Relaxed structures: P4/mmm MnGa(110) on Fd-3m C(110)

2 cells of MnGa(110) on 6 of C(110), with [001] along [001]; the film is strained by −2.3% and −3.5% in the plane and +3.2% along its normal. The learned potential PET-MAD placed the film on the substrate, for up to three pairs of terminations. DFT then relaxed up to 6 Å on each side of the interface, with the rest of the substrate held and the rest of the film rigid, and the same atoms of each slab alone.

The interface (132 C, 24 Ga, 12 H and 24 Mn atoms), relaxed in r2SCAN+rVV10:
192
Lattice="0 7.1176 0 -7.5494 0 0 0 0 38.4" pbc="T T F"
H -5.034 1.197 6.524
H -2.518 1.197 6.524
H -0.001 1.197 6.524
H -6.292 3.25 6.524
H -3.775 3.25 6.524
H -1.259 3.25 6.524
H -5.034 4.755 6.524
H -2.518 4.755 6.524
H -0.001 4.755 6.524
H -6.292 6.809 6.524
H -3.775 6.809 6.524
H -1.259 6.809 6.524
C -5.033 1.797 7.435
C -2.517 1.797 7.435
C 0 1.797 7.435
C -6.291 2.65 7.435
C -3.775 2.65 7.435
C -1.258 2.65 7.435
C -5.033 5.356 7.435
C -2.517 5.356 7.435
C 0 5.356 7.435
C -6.291 6.209 7.435
C -3.775 6.209 7.435
C -1.258 6.209 7.435
C -6.292 0.003 8.664
C -3.775 0.003 8.664
C -1.259 0.003 8.664
C -5.033 0.886 8.664
C -2.517 0.886 8.664
C 0 0.886 8.664
C -6.292 3.561 8.664
C -3.775 3.561 8.664
C -1.259 3.561 8.664
C -5.033 4.444 8.664
C -2.517 4.444 8.664
C 0 4.444 8.664
C -5.033 1.778 9.92
C -2.516 1.778 9.92
C 0 1.778 9.92
C -6.292 2.669 9.919
C -3.775 2.669 9.919
C -1.259 2.669 9.919
C -5.033 5.337 9.92
C -2.516 5.337 9.92
C 0 5.337 9.92
C -6.292 6.228 9.919
C -3.775 6.228 9.919
C -1.259 6.228 9.919
C -6.291 0 11.174
C -3.775 0 11.174
C -1.258 0 11.174
C -5.033 0.89 11.174
C -2.517 0.89 11.174
C 0 0.89 11.174
C -6.291 3.559 11.174
C -3.775 3.559 11.174
C -1.258 3.559 11.174
C -5.033 4.449 11.174
C -2.517 4.449 11.174
C 0 4.449 11.174
C -5.033 1.779 12.432
C -2.517 1.779 12.432
C 0 1.779 12.432
C -6.291 2.669 12.432
C -3.775 2.669 12.432
C -1.258 2.669 12.432
C -5.033 5.338 12.432
C -2.517 5.338 12.432
C 0 5.338 12.432
C -6.291 6.228 12.432
C -3.775 6.228 12.432
C -1.258 6.228 12.432
C -6.291 0 13.691
C -3.775 0 13.691
C -1.258 0 13.691
C -5.033 0.89 13.691
C -2.517 0.89 13.691
C 0 0.89 13.691
C -6.291 3.559 13.691
C -3.775 3.559 13.691
C -1.258 3.559 13.691
C -5.033 4.449 13.691
C -2.517 4.449 13.691
C 0 4.449 13.691
C -5.033 1.779 14.949
C -2.517 1.779 14.949
C 0 1.779 14.949
C -6.291 2.669 14.949
C -3.775 2.669 14.949
C -1.258 2.669 14.949
C -5.033 5.338 14.949
C -2.517 5.338 14.949
C 0 5.338 14.949
C -6.291 6.228 14.949
C -3.775 6.228 14.949
C -1.258 6.228 14.949
C -6.291 0 16.207
C -3.775 0 16.207
C -1.258 0 16.207
C -5.033 0.89 16.207
C -2.517 0.89 16.207
C 0 0.89 16.207
C -6.291 3.559 16.207
C -3.775 3.559 16.207
C -1.258 3.559 16.207
C -5.033 4.449 16.207
C -2.517 4.449 16.207
C 0 4.449 16.207
C -5.033 1.781 17.465
C -2.515 1.78 17.464
C -0.003 1.779 17.466
C -6.291 2.668 17.464
C -3.776 2.667 17.462
C -1.258 2.666 17.462
C -5.032 5.339 17.466
C -2.514 5.338 17.464
C -0.003 5.337 17.466
C -6.29 6.226 17.466
C -3.775 6.226 17.465
C -1.258 6.226 17.462
C -6.292 0.014 18.727
C -3.772 0.012 18.727
C -1.258 0.006 18.736
C -5.032 0.878 18.737
C -2.515 0.874 18.724
C 0 0.874 18.727
C -6.293 3.568 18.729
C -3.774 3.568 18.726
C -1.259 3.567 18.735
C -5.034 4.434 18.737
C -2.518 4.433 18.724
C 0 4.433 18.728
C -2.517 1.785 19.941
C 0 1.791 19.942
C -5.032 1.853 19.894
C -1.26 2.598 19.897
C -6.294 2.655 19.943
C -3.769 2.653 19.942
C -7.544 5.349 19.943
C -2.519 5.344 19.942
C -5.033 5.411 19.894
C -6.293 6.218 19.942
C -3.771 6.213 19.942
C -1.259 6.152 19.897
Ga -6.9 0.452 21.625
Ga -3.135 0.451 21.626
Ga -6.911 4.011 21.626
Ga -3.124 4.011 21.627
Mn -1.244 2.129 21.8
Mn -5.018 2.34 21.793
Mn -1.243 5.702 21.804
Mn -5.018 5.882 21.797
Ga -1.241 0.427 23.711
Ga -5.015 0.482 23.705
Mn -6.9 2.232 23.715
Mn -3.13 2.236 23.715
Ga -5.016 4.04 23.709
Ga -1.241 3.986 23.709
Mn -6.9 5.792 23.719
Mn -3.129 5.794 23.719
Ga -6.902 0.455 25.701
Ga -3.127 0.455 25.701
Mn -5.014 2.237 25.689
Mn -1.24 2.231 25.689
Ga -6.902 4.012 25.701
Ga -3.128 4.013 25.701
Mn -5.014 5.797 25.691
Mn -1.24 5.788 25.69
Ga -5.014 0.454 27.678
Ga -1.239 0.454 27.678
Mn -6.901 2.234 27.678
Mn -3.127 2.234 27.678
Ga -5.014 4.013 27.678
Ga -1.239 4.013 27.678
Mn -6.901 5.793 27.678
Mn -3.127 5.793 27.678
Ga -6.901 0.454 29.695
Ga -3.127 0.454 29.695
Mn -5.014 2.234 29.695
Mn -1.239 2.234 29.695
Ga -6.901 4.013 29.695
Ga -3.127 4.013 29.695
Mn -5.014 5.793 29.695
Mn -1.239 5.793 29.695
Ga -5.014 0.454 31.713
Ga -1.239 0.454 31.713
Mn -6.901 2.234 31.713
Mn -3.127 2.234 31.713
Ga -5.014 4.013 31.713
Ga -1.239 4.013 31.713
Mn -6.901 5.793 31.713
Mn -3.127 5.793 31.713

The strained slab of P4/mmm MnGa(110) alone (24 Ga and 24 Mn atoms), relaxed in r2SCAN+rVV10:
48
Lattice="0 7.1176 0 -7.5494 0 0 0 0 24" pbc="T T F"
Mn -4.993 2.23 6.902
Mn -1.218 2.23 6.902
Mn -4.993 5.788 6.902
Mn -1.218 5.788 6.902
Ga -6.88 0.45 6.969
Ga -3.105 0.45 6.969
Ga -6.88 4.009 6.969
Ga -3.105 4.009 6.969
Ga -4.993 0.45 8.988
Ga -1.218 0.45 8.988
Mn -6.88 2.23 9.011
Mn -3.106 2.23 9.011
Ga -4.993 4.009 8.988
Ga -1.218 4.009 8.988
Mn -6.88 5.788 9.011
Mn -3.106 5.788 9.011
Ga -6.88 0.45 11.009
Ga -3.106 0.45 11.009
Mn -4.993 2.23 11.026
Mn -1.218 2.23 11.026
Ga -6.88 4.009 11.009
Ga -3.106 4.009 11.009
Mn -4.993 5.788 11.026
Mn -1.218 5.788 11.026
Ga -4.993 0.45 13.009
Ga -1.218 0.45 13.009
Mn -6.88 2.23 13.009
Mn -3.106 2.23 13.009
Ga -4.993 4.009 13.009
Ga -1.218 4.009 13.009
Mn -6.88 5.788 13.009
Mn -3.106 5.788 13.009
Ga -6.88 0.45 15.027
Ga -3.106 0.45 15.027
Mn -4.993 2.23 15.027
Mn -1.218 2.23 15.027
Ga -6.88 4.009 15.027
Ga -3.106 4.009 15.027
Mn -4.993 5.788 15.027
Mn -1.218 5.788 15.027
Ga -4.993 0.45 17.045
Ga -1.218 0.45 17.045
Mn -6.88 2.23 17.045
Mn -3.106 2.23 17.045
Ga -4.993 4.009 17.045
Ga -1.218 4.009 17.045
Mn -6.88 5.788 17.045
Mn -3.106 5.788 17.045
